Relaxed structures from a DFT study of Sb on Ga's site at the extrinsic stacking fault on (0001) in GaN (P63mc)

They can include metastable forms and reference structures, such as a clean host or a free molecule. Learned potentials proposed many of the starting structures, and made any amorphous part.

A guest at one site (Ga131N132Sb), relaxed in r2SCAN:
264
Lattice="9.551 -5.5143 0 0 11.0286 0 0 0 28.5262" pbc="T T T"
Ga 6.368 -0.002 0.009
Ga 4.775 2.755 0.011
Ga 0 5.513 0.011
Ga 3.184 5.512 0.009
Ga 4.776 8.269 0.011
N 7.961 -2.759 1.949
N 3.183 -0.003 1.949
N 1.591 2.755 1.949
N 7.959 2.757 1.949
N 6.368 5.511 1.949
N 1.593 8.271 1.949
N 0 11.027 1.944
N 6.368 -0.002 1.957
N 4.776 2.755 1.958
N 0 5.512 1.958
N 3.184 5.512 1.957
N 4.776 8.27 1.958
Ga 4.774 -0.92 2.588
Ga 7.959 -0.923 2.588
Ga 0 1.835 2.583
Ga 3.182 1.835 2.584
Ga 6.369 1.837 2.588
Ga 1.592 4.592 2.588
Ga 4.777 4.594 2.588
Ga 7.961 4.594 2.583
Ga 6.37 7.349 2.584
Ga 0 7.353 2.584
Ga 3.182 7.351 2.588
Ga 1.591 10.108 2.583
N 4.776 -0.921 4.538
N 7.959 -0.921 4.538
N 0 1.836 4.535
N 3.183 1.836 4.536
N 6.368 1.836 4.538
N 1.592 4.593 4.538
N 4.776 4.594 4.538
N 7.96 4.594 4.535
N 0 7.351 4.536
N 3.184 7.351 4.538
N 6.368 7.35 4.536
N 1.592 10.108 4.535
Ga 7.96 -2.759 5.17
Ga 3.183 -0.002 5.17
Ga 6.368 -0.002 5.171
Ga 1.592 2.755 5.17
Ga 4.776 2.755 5.17
Ga 7.96 2.756 5.17
Ga 0 5.513 5.17
Ga 3.184 5.512 5.171
Ga 6.368 5.512 5.17
Ga 1.592 8.27 5.17
Ga 4.776 8.269 5.17
Ga 0 11.027 5.169
N 7.96 -2.758 7.122
N 3.185 -0.003 7.122
N 6.368 -0.002 7.122
N 1.592 2.756 7.122
N 4.775 2.755 7.122
N 7.959 2.755 7.122
N 0 5.513 7.122
N 3.184 5.512 7.122
N 6.367 5.512 7.122
N 1.593 8.269 7.122
N 4.776 8.269 7.122
N 0 11.027 7.121
Ga 4.777 -0.921 7.757
Ga 7.959 -0.92 7.757
Ga 0 1.837 7.754
Ga 3.183 1.836 7.754
Ga 6.367 1.836 7.757
Ga 1.592 4.595 7.757
Ga 4.775 4.593 7.757
Ga 7.959 4.593 7.754
Ga 3.185 7.35 7.757
Ga 0 7.351 7.754
Ga 6.369 7.35 7.754
Ga 1.593 10.107 7.754
N 4.779 -0.923 9.709
N 7.96 -0.918 9.709
N 0 1.838 9.706
N 3.181 1.835 9.704
N 6.365 1.835 9.709
N 1.592 4.597 9.709
N 4.773 4.592 9.709
N 7.958 4.593 9.706
N 3.187 7.349 9.709
N 6.371 7.349 9.704
N 0 7.354 9.704
N 1.593 10.107 9.706
Ga 7.96 -2.757 10.336
Ga 3.186 -0.003 10.336
Ga 6.368 -0.002 10.347
Ga 1.592 2.758 10.336
Ga 4.771 2.752 10.339
Ga 7.957 2.754 10.336
Ga 0 5.518 10.339
Ga 3.184 5.512 10.347
Ga 6.366 5.511 10.336
Ga 1.594 8.268 10.336
Ga 4.781 8.267 10.339
Ga 0 11.027 10.333
N 7.961 -2.754 12.29
N 3.187 -0.006 12.29
N 6.368 -0.002 12.304
N 4.764 2.748 12.292
N 1.591 2.76 12.29
N 7.954 2.754 12.29
N 0 5.526 12.292
N 3.184 5.512 12.304
N 6.364 5.509 12.29
N 1.597 8.269 12.29
N 4.788 8.263 12.292
N 0 11.027 12.287
Ga 6.372 -1.841 12.94
Ga 1.596 0.92 12.912
Ga 4.773 0.914 12.94
Ga 7.958 0.921 12.94
Ga 0 3.69 12.917
Ga 3.18 3.674 12.94
Ga 6.354 3.667 12.917
Ga 1.593 6.435 12.94
Ga 4.778 6.428 12.94
Ga 7.955 6.434 12.912
Ga 0 9.184 12.912
Ga 3.197 9.181 12.917
N 6.375 -1.842 14.898
N 1.596 0.919 14.866
N 4.77 0.912 14.898
N 7.958 0.924 14.898
N 0 3.701 14.864
N 3.177 3.672 14.898
N 6.344 3.661 14.864
N 1.594 6.439 14.898
N 4.781 6.426 14.898
N 7.956 6.434 14.866
N 0 9.184 14.866
N 3.207 9.175 14.864
Ga 0 1.859 15.45
Ga 7.94 4.582 15.449
Ga 1.612 10.096 15.449
Ga 4.781 -0.926 15.536
Ga 7.961 -0.914 15.536
Ga 3.18 1.834 15.538
Ga 6.36 1.834 15.536
Ga 1.59 4.601 15.536
Ga 4.771 4.588 15.536
Ga 3.191 7.349 15.536
Ga 6.371 7.348 15.538
Ga 0 7.355 15.538
N 0 1.924 17.386
N 7.883 4.549 17.386
N 1.668 10.064 17.386
N 4.788 -0.93 17.493
N 7.961 -0.906 17.493
N 3.175 1.831 17.497
N 6.354 1.83 17.493
N 1.59 4.608 17.493
N 4.764 4.584 17.493
N 3.198 7.345 17.493
N 6.377 7.345 17.497
N 0 7.361 17.497
Ga 7.947 -2.73 18.148
Ga 3.215 -0.006 18.148
Ga 6.368 -0.002 18.149
Ga 7.94 2.73 18.148
Ga 1.604 2.784 18.148
Ga 3.184 5.512 18.149
Ga 6.336 5.508 18.148
Ga 1.611 8.245 18.148
Ga 4.768 2.751 18.153
Ga 0 5.521 18.153
Ga 4.783 8.265 18.153
Sb 0 11.026 18.244
N 7.972 -2.76 20.098
N 3.177 -0.012 20.098
N 6.368 -0.002 20.095
N 1.58 2.754 20.098
N 4.768 2.751 20.102
N 7.955 2.767 20.098
N 0 5.522 20.102
N 3.184 5.512 20.095
N 6.375 5.503 20.098
N 1.597 8.281 20.098
N 4.784 8.265 20.102
Ga 4.78 -0.923 20.754
Ga 7.959 -0.916 20.754
Ga 3.172 1.83 20.758
Ga 6.363 1.834 20.754
Ga 1.592 4.599 20.754
Ga 4.771 4.591 20.754
Ga 3.188 7.348 20.754
Ga 6.379 7.344 20.758
Ga 0 7.364 20.758
Ga 0 1.885 20.87
Ga 7.917 4.569 20.87
Ga 1.634 10.083 20.87
N 0 11.027 20.858
N 4.791 -0.923 22.7
N 7.954 -0.907 22.7
N 3.179 1.834 22.707
N 6.358 1.825 22.7
N 1.597 4.608 22.7
N 4.761 4.591 22.7
N 3.194 7.339 22.7
N 6.372 7.348 22.707
N 0 7.356 22.707
N 0 1.94 22.807
N 7.869 4.541 22.806
N 1.682 10.056 22.806
Ga 0 11.027 23.183
Ga 4.775 2.755 23.347
Ga 0 5.513 23.347
Ga 4.776 8.269 23.347
Ga 7.942 -2.732 23.388
Ga 3.216 0 23.388
Ga 6.368 -0.002 23.351
Ga 7.945 2.727 23.388
Ga 1.609 2.782 23.388
Ga 3.184 5.512 23.351
Ga 6.336 5.514 23.388
Ga 1.607 8.241 23.388
N 0 11.027 25.24
N 7.944 -2.75 25.327
N 3.199 0.007 25.327
N 6.368 -0.002 25.302
N 7.96 2.738 25.327
N 1.608 2.764 25.327
N 4.78 2.758 25.298
N 0 5.508 25.298
N 3.184 5.512 25.302
N 6.352 5.521 25.327
N 1.592 8.252 25.327
N 4.772 8.272 25.298
Ga 0 1.819 25.91
Ga 7.974 4.602 25.91
Ga 1.577 10.116 25.91
Ga 4.78 -0.923 25.951
Ga 7.959 -0.916 25.951
Ga 3.192 1.841 25.956
Ga 6.364 1.834 25.951
Ga 1.593 4.598 25.951
Ga 4.772 4.591 25.951
Ga 0 7.341 25.956
Ga 3.188 7.348 25.951
Ga 6.359 7.355 25.956
N 4.779 -0.924 27.898
N 7.96 -0.917 27.898
N 0 1.835 27.876
N 3.187 1.838 27.902
N 6.364 1.835 27.898
N 1.591 4.598 27.898
N 4.773 4.591 27.898
N 7.961 4.594 27.876
N 0 7.347 27.902
N 3.188 7.349 27.898
N 6.365 7.352 27.902
N 1.591 10.109 27.876
Ga 7.964 -2.761 28.521
Ga 3.18 -0.005 28.521
Ga 1.588 2.753 28.521
Ga 7.959 2.76 28.521
Ga 6.372 5.509 28.521
Ga 1.593 8.274 28.521
Ga 0 11.027 28.515

A guest at one site (Ga131N132Sb), relaxed in r2SCAN:
264
Lattice="9.551 -5.5143 0 0 11.0286 0 0 0 28.5262" pbc="T T T"
Ga 7.956 -2.755 0.007
Ga 0.008 0.004 0.007
Ga 6.36 0.004 0.008
Ga 9.547 0.001 0.007
Ga 7.964 2.759 0.007
Ga 3.184 5.504 0.007
Ga 6.373 5.515 0.007
Ga 1.593 8.265 0.007
Ga 4.776 8.265 0.007
Ga 3.185 -0.042 0.1
Ga 1.56 2.774 0.098
Ga 4.81 2.775 0.099
N 7.954 -2.757 1.957
N 3.184 -0.051 2.037
N 0.004 0.001 1.961
N 6.365 0.001 1.961
N 9.548 0.003 1.957
N 1.551 2.78 2.035
N 4.818 2.78 2.036
N 7.966 2.757 1.957
N 3.184 5.51 1.961
N 6.372 5.518 1.957
N 1.591 8.264 1.958
N 4.778 8.264 1.958
Ga 6.368 -3.677 2.602
Ga 9.533 -3.68 2.63
Ga 4.788 -0.936 2.631
Ga 7.96 -0.92 2.601
Ga 3.185 1.836 2.563
Ga 6.387 1.834 2.63
Ga 1.586 4.612 2.63
Ga 4.783 4.612 2.63
Ga 7.96 4.595 2.601
Ga 0.001 7.351 2.602
Ga 3.184 7.351 2.601
Ga 1.58 10.093 2.631
N 3.184 1.837 4.541
N 6.368 -3.677 4.553
N 9.543 -3.683 4.573
N 4.786 -0.925 4.574
N 7.962 -0.921 4.553
N 6.377 1.832 4.573
N 1.593 4.605 4.573
N 4.776 4.605 4.573
N 7.958 4.593 4.553
N 0.001 7.351 4.553
N 3.184 7.354 4.553
N 1.583 10.103 4.574
Ga 7.956 -2.757 5.201
Ga 3.184 0.003 5.186
Ga 6.374 -0.004 5.206
Ga 9.549 0.001 5.201
Ga 1.596 2.754 5.186
Ga 4.773 2.754 5.186
Ga 7.964 2.758 5.201
Ga 3.184 5.52 5.206
Ga 6.371 5.516 5.201
Ga 9.546 5.51 5.206
Ga 1.592 8.266 5.201
Ga 4.777 8.266 5.201
N 7.958 -2.756 7.149
N 3.184 -0.001 7.141
N 9.549 0 7.149
N 1.592 2.756 7.14
N 4.776 2.756 7.14
N 7.962 2.758 7.149
N 6.371 5.515 7.149
N 1.593 8.268 7.149
N 4.776 8.268 7.149
N 6.37 -0.002 7.152
N 3.184 5.516 7.152
N 9.55 5.513 7.152
Ga 6.368 -3.677 7.787
Ga 1.594 -0.92 7.781
Ga 4.774 -0.92 7.781
Ga 7.96 -0.92 7.789
Ga 0.001 1.839 7.781
Ga 3.184 1.837 7.778
Ga 6.367 1.839 7.781
Ga 1.592 4.593 7.781
Ga 4.777 4.593 7.781
Ga 7.96 4.595 7.789
Ga 0.001 7.352 7.787
Ga 3.184 7.352 7.789
N 6.368 -3.677 9.735
N 1.593 -0.92 9.732
N 4.776 -0.92 9.732
N 7.96 -0.92 9.736
N 0.001 1.838 9.732
N 3.184 1.838 9.73
N 6.368 1.838 9.732
N 1.592 4.594 9.732
N 4.776 4.594 9.732
N 7.96 4.595 9.736
N 0.001 7.352 9.735
N 3.184 7.352 9.736
Ga 4.776 -2.757 10.369
Ga 7.96 -2.758 10.369
Ga 0.001 0 10.367
Ga 3.184 0 10.367
Ga 6.367 0 10.367
Ga 1.593 2.756 10.367
Ga 4.775 2.756 10.367
Ga 7.959 2.756 10.369
Ga 0.001 5.514 10.369
Ga 3.184 5.513 10.367
Ga 6.367 5.514 10.369
Ga 1.592 8.272 10.369
N 4.776 -2.757 12.32
N 7.96 -2.757 12.32
N 0.001 0 12.319
N 3.184 0 12.319
N 6.367 0 12.319
N 1.593 2.757 12.319
N 4.775 2.757 12.319
N 7.959 2.757 12.32
N 0.001 5.514 12.32
N 3.184 5.513 12.319
N 6.368 5.514 12.32
N 1.592 8.272 12.32
Ga 7.96 -4.595 12.957
Ga 3.184 -1.837 12.956
Ga 6.368 -1.838 12.957
Ga 1.592 0.919 12.957
Ga 4.776 0.919 12.957
Ga 7.959 0.919 12.957
Ga 0.001 3.676 12.956
Ga 3.184 3.676 12.957
Ga 6.367 3.676 12.956
Ga 1.592 6.433 12.957
Ga 4.776 6.433 12.957
Ga 0 9.191 12.957
N 7.96 -4.595 14.908
N 3.184 -1.837 14.907
N 6.367 -1.838 14.908
N 1.592 0.919 14.909
N 4.776 0.919 14.909
N 7.959 0.919 14.908
N 0.001 3.676 14.907
N 3.184 3.676 14.909
N 6.367 3.676 14.907
N 1.592 6.433 14.908
N 4.776 6.433 14.908
N 0.001 9.191 14.908
Ga 6.367 -3.676 15.544
Ga 1.592 -0.919 15.546
Ga 4.775 -0.919 15.546
Ga 7.96 -0.919 15.543
Ga 0 1.839 15.546
Ga 3.184 1.838 15.548
Ga 6.368 1.839 15.546
Ga 1.592 4.595 15.546
Ga 4.776 4.595 15.546
Ga 7.959 4.595 15.543
Ga 0 7.353 15.544
Ga 3.184 7.353 15.543
N 6.367 -3.676 17.495
N 1.592 -0.92 17.498
N 4.775 -0.92 17.498
N 7.96 -0.919 17.493
N -0.001 1.839 17.498
N 3.184 1.838 17.501
N 6.368 1.839 17.498
N 1.591 4.596 17.498
N 4.777 4.596 17.498
N 7.958 4.595 17.493
N 0 7.353 17.495
N 3.184 7.354 17.493
Ga 7.957 -2.755 18.135
Ga 3.184 -0.001 18.138
Ga 6.37 -0.001 18.132
Ga 9.548 0.002 18.135
Ga 1.591 2.758 18.138
Ga 4.777 2.758 18.138
Ga 7.962 2.759 18.135
Ga 3.184 5.517 18.131
Ga 6.37 5.516 18.135
Ga 9.549 5.513 18.132
Ga 1.592 8.269 18.136
Ga 4.775 8.269 18.136
N 7.954 -2.754 20.084
N 3.184 -0.003 20.091
N 6.373 -0.003 20.078
N 9.546 0.004 20.084
N 1.589 2.759 20.09
N 4.778 2.759 20.091
N 7.964 2.76 20.084
N 3.184 5.521 20.078
N 6.372 5.518 20.084
N 9.546 5.511 20.078
N 1.592 8.267 20.085
N 4.775 8.267 20.085
Ga 6.367 -3.676 20.73
Ga 9.54 -3.682 20.711
Ga 4.785 -0.924 20.713
Ga 7.961 -0.919 20.73
Ga 3.184 1.839 20.72
Ga 6.378 1.833 20.712
Ga 1.591 4.608 20.711
Ga 4.776 4.608 20.712
Ga 7.958 4.595 20.73
Ga 0 7.353 20.73
Ga 3.184 7.355 20.73
Ga 1.582 10.104 20.713
N 6.367 -3.675 22.681
N 9.531 -3.688 22.656
N 4.794 -0.928 22.659
N 7.962 -0.92 22.684
N 3.183 1.84 22.682
N 6.387 1.827 22.657
N 1.592 4.619 22.656
N 4.775 4.618 22.657
N 7.956 4.594 22.684
N 0 7.353 22.681
N 3.184 7.357 22.684
N 1.574 10.1 22.659
Ga 1.559 2.777 23.247
Ga 4.807 2.776 23.249
Ga 7.955 -2.757 23.326
Ga 3.184 -0.033 23.252
Ga 6.369 0 23.321
Ga 9.549 0.004 23.326
Ga 7.963 2.758 23.326
Ga 3.184 5.517 23.32
Ga 6.369 5.518 23.326
Ga 9.549 5.514 23.321
Ga 1.59 8.269 23.326
Ga 4.777 8.269 23.326
N 3.185 -0.154 25.179
N 1.443 2.842 25.168
N 4.92 2.838 25.172
N 7.933 -2.748 25.28
N 0.008 0.005 25.281
N 6.36 0.005 25.281
N 9.531 0.019 25.28
N 7.985 2.766 25.28
N 3.184 5.505 25.281
N 6.387 5.532 25.28
N 1.588 8.248 25.281
N 4.779 8.248 25.281
Ga 6.366 -3.676 25.934
Ga 9.507 -3.67 25.927
Ga 4.792 -0.957 25.929
Ga 7.954 -0.916 25.929
Ga 6.411 1.844 25.928
Ga 1.564 4.629 25.926
Ga 4.802 4.628 25.927
Ga 7.965 4.599 25.929
Ga 3.184 7.346 25.929
Ga 0.001 7.354 25.934
Ga 1.576 10.072 25.929
Sb 3.18 1.847 25.989
N 6.368 -3.677 27.886
N 1.601 -0.921 27.885
N 4.768 -0.921 27.885
N 7.954 -0.916 27.883
N 0.004 1.845 27.884
N 6.365 1.845 27.884
N 1.587 4.586 27.883
N 4.781 4.586 27.884
N 7.966 4.598 27.883
N 3.184 7.344 27.883
N 0.001 7.351 27.886
N 3.186 1.833 28.333

A guest at one site (Ga131N132Sb), relaxed in r2SCAN:
264
Lattice="9.551 -5.5143 0 0 11.0286 0 0 0 28.5262" pbc="T T T"
Ga 9.543 -5.509 0.008
Ga 7.937 -2.747 0.009
Ga 9.53 0.012 0.009
Ga 7.947 2.765 0.002
Ga 3.174 5.517 0.008
Ga 6.362 5.523 0.004
Ga 1.58 8.27 0.004
Ga 4.762 8.276 0.002
Ga 3.16 -0.017 0.071
Ga 1.517 2.799 0.099
Ga 4.778 2.784 0.071
N 9.539 -5.507 1.961
N 7.939 -2.749 1.959
N 3.168 -0.018 2.008
N 6.35 0.009 1.951
N 9.533 0.011 1.959
N 1.538 2.787 2.035
N 4.782 2.778 2.008
N 7.947 2.765 1.954
N 3.17 5.519 1.961
N 6.356 5.523 1.955
N 1.577 8.275 1.955
N 4.762 8.276 1.954
Ga 9.517 -3.673 2.629
Ga 4.769 -0.92 2.615
Ga 7.942 -0.911 2.599
Ga 3.161 1.85 2.586
Ga 6.364 1.842 2.615
Ga 9.536 1.847 2.599
Ga 1.571 4.621 2.629
Ga 4.766 4.614 2.619
Ga 7.945 4.601 2.599
Ga 3.171 7.36 2.599
Ga 6.351 7.359 2.599
Ga 1.57 10.106 2.619
N 3.171 1.844 4.549
N 9.53 -3.676 4.572
N 4.769 -0.916 4.561
N 7.948 -0.914 4.55
N 6.361 1.84 4.561
N 9.539 1.845 4.55
N 1.58 4.611 4.572
N 4.764 4.607 4.564
N 7.946 4.599 4.55
N 3.172 7.36 4.55
N 6.355 7.358 4.55
N 1.575 10.112 4.564
Ga 7.943 -2.75 5.198
Ga 3.172 0.007 5.188
Ga 6.359 0.004 5.199
Ga 9.536 0.009 5.198
Ga 1.58 2.763 5.189
Ga 4.762 2.761 5.188
Ga 7.949 2.763 5.195
Ga 3.174 5.525 5.202
Ga 6.358 5.521 5.196
Ga 9.535 5.516 5.202
Ga 1.58 8.274 5.196
Ga 4.764 8.275 5.195
N 7.949 -2.752 7.146
N 3.175 0.003 7.14
N 6.36 0.003 7.146
N 9.54 0.005 7.146
N 1.583 2.761 7.141
N 4.768 2.761 7.14
N 7.952 2.762 7.143
N 3.176 5.519 7.148
N 6.361 5.519 7.144
N 9.542 5.516 7.148
N 1.584 8.273 7.144
N 4.767 8.274 7.143
Ga 9.543 -3.672 7.78
Ga 1.585 -0.916 7.781
Ga 4.767 -0.916 7.78
Ga 7.95 -0.915 7.785
Ga 3.176 1.841 7.778
Ga 6.359 1.842 7.78
Ga 9.543 1.842 7.784
Ga 1.583 4.598 7.78
Ga 4.769 4.598 7.781
Ga 7.951 4.598 7.785
Ga 3.176 7.356 7.785
Ga 6.359 7.356 7.784
N 9.547 -3.675 9.73
N 4.771 -0.918 9.73
N 7.955 -0.918 9.733
N 3.179 1.839 9.728
N 6.363 1.84 9.73
N 9.547 1.84 9.732
N 1.587 4.596 9.73
N 4.772 4.596 9.73
N 7.955 4.596 9.733
N 3.179 7.354 9.733
N 6.363 7.354 9.732
N 1.588 10.111 9.73
Ga 9.548 -5.513 10.366
Ga 4.771 -2.755 10.368
Ga 7.955 -2.756 10.367
Ga 3.18 0.002 10.366
Ga 6.363 0.002 10.366
Ga 9.547 0.001 10.367
Ga 1.588 2.758 10.366
Ga 4.771 2.758 10.366
Ga 7.955 2.758 10.368
Ga 3.18 5.515 10.366
Ga 6.363 5.515 10.367
Ga 1.588 8.273 10.367
N 4.775 -2.758 12.318
N 7.959 -2.758 12.318
N 0 -0.001 12.317
N 3.183 -0.001 12.317
N 6.366 -0.001 12.317
N 1.592 2.756 12.317
N 4.775 2.756 12.317
N 7.958 2.756 12.318
N -0.001 5.513 12.318
N 3.184 5.513 12.317
N 6.367 5.513 12.318
N 1.591 8.27 12.318
Ga 7.96 -4.596 12.956
Ga 3.183 -1.839 12.956
Ga 6.367 -1.839 12.956
Ga 1.592 0.918 12.957
Ga 4.775 0.918 12.957
Ga 7.959 0.918 12.956
Ga 0 3.675 12.956
Ga 3.184 3.675 12.957
Ga 6.367 3.675 12.956
Ga 1.592 6.432 12.956
Ga 4.776 6.432 12.956
Ga 0 9.189 12.956
N 7.964 -4.598 14.907
N 3.186 -1.841 14.907
N 6.371 -1.841 14.907
N 1.595 0.916 14.909
N 4.778 0.916 14.908
N 7.962 0.915 14.907
N 0.004 3.673 14.906
N 3.187 3.673 14.909
N 6.37 3.673 14.907
N 1.595 6.429 14.907
N 4.78 6.43 14.907
N 0.004 9.186 14.907
Ga 6.372 -3.679 15.545
Ga 4.779 -0.923 15.546
Ga 7.964 -0.923 15.545
Ga 0.004 1.836 15.547
Ga 3.187 1.835 15.548
Ga 6.371 1.835 15.546
Ga 1.595 4.591 15.547
Ga 4.779 4.592 15.547
Ga 7.963 4.592 15.543
Ga 0.004 7.347 15.545
Ga 3.188 7.349 15.543
Ga 1.595 10.106 15.547
N 6.377 -3.68 17.495
N 4.782 -0.926 17.497
N 7.969 -0.926 17.495
N 0.008 1.835 17.498
N 3.191 1.833 17.5
N 6.375 1.834 17.497
N 1.597 4.588 17.498
N 4.782 4.591 17.499
N 7.966 4.59 17.492
N 0.007 7.344 17.495
N 3.191 7.347 17.492
N 1.597 10.104 17.499
Ga 7.968 -2.762 18.141
Ga 3.191 -0.007 18.138
Ga 6.378 -0.007 18.13
Ga 1.599 2.751 18.143
Ga 4.784 2.752 18.138
Ga 7.97 2.753 18.134
Ga 0.007 5.507 18.141
Ga 3.187 5.511 18.134
Ga 6.378 5.511 18.134
Ga 1.599 8.262 18.134
Ga 4.783 8.262 18.134
Ga 0.004 11.025 18.134
N 7.972 -2.763 20.092
N 3.193 -0.012 20.09
N 6.385 -0.011 20.075
N 1.604 2.749 20.096
N 4.789 2.753 20.09
N 7.978 2.753 20.082
N 0.011 5.504 20.092
N 3.185 5.512 20.081
N 6.384 5.512 20.08
N 1.601 8.256 20.08
N 4.787 8.256 20.082
N 0.001 11.026 20.081
Ga 6.381 -3.683 20.732
Ga 4.797 -0.935 20.708
Ga 7.971 -0.927 20.733
Ga 0.01 1.829 20.733
Ga 3.199 1.828 20.725
Ga 6.391 1.825 20.708
Ga 1.603 4.589 20.733
Ga 4.786 4.607 20.704
Ga 7.967 4.588 20.73
Ga 0.011 7.342 20.732
Ga 3.193 7.347 20.73
Ga 1.586 10.093 20.703
N 4.808 -0.943 22.649
N 6.403 1.82 22.649
N 4.786 4.628 22.64
N 1.567 10.082 22.64
N 6.388 -3.68 22.682
N 7.974 -0.929 22.686
N 0.019 1.828 22.69
N 3.215 1.818 22.688
N 1.608 4.582 22.69
N 7.966 4.585 22.684
N 0.012 7.334 22.682
N 3.195 7.35 22.684
Ga 3.184 -0.068 23.235
Ga 4.833 2.789 23.235
Ga 7.976 -2.762 23.33
Ga 6.377 -0.007 23.315
Ga 1.617 2.741 23.308
Ga 7.976 2.746 23.325
Ga 0.012 5.5 23.33
Ga 3.197 5.512 23.324
Ga 6.381 5.514 23.326
Ga 1.598 8.258 23.326
Ga 4.792 8.26 23.326
Ga 0.008 11.016 23.324
N 3.133 -0.272 25.131
N 4.984 2.934 25.131
N 7.986 -2.75 25.285
N 6.362 0.002 25.275
N 1.615 2.742 25.286
N 8.002 2.749 25.281
N 0.006 5.486 25.285
N 3.193 5.51 25.283
N 6.414 5.556 25.279
N 1.578 8.208 25.279
N 4.802 8.237 25.281
N 0.007 11.021 25.283
Ga 6.398 -3.664 25.934
Ga 4.777 -0.961 25.913
Ga 7.958 -0.92 25.929
Ga 0 1.823 25.945
Ga 6.403 1.855 25.913
Ga 1.604 4.601 25.945
Ga 7.966 4.589 25.924
Ga 4.824 4.667 25.919
Ga 0.004 7.318 25.933
Ga 3.192 7.348 25.924
Ga 1.553 10.03 25.919
Sb 3.356 1.737 25.993
N 6.356 -3.668 27.886
N 9.533 -3.666 27.895
N 4.747 -0.911 27.878
N 7.939 -0.909 27.884
N 9.537 1.841 27.886
N 6.345 1.856 27.878
N 1.573 4.604 27.895
N 4.769 4.601 27.879
N 7.953 4.602 27.881
N 3.174 7.353 27.881
N 1.583 10.11 27.879
N 3.114 1.877 28.208
Ga 6.343 0.013 28.52
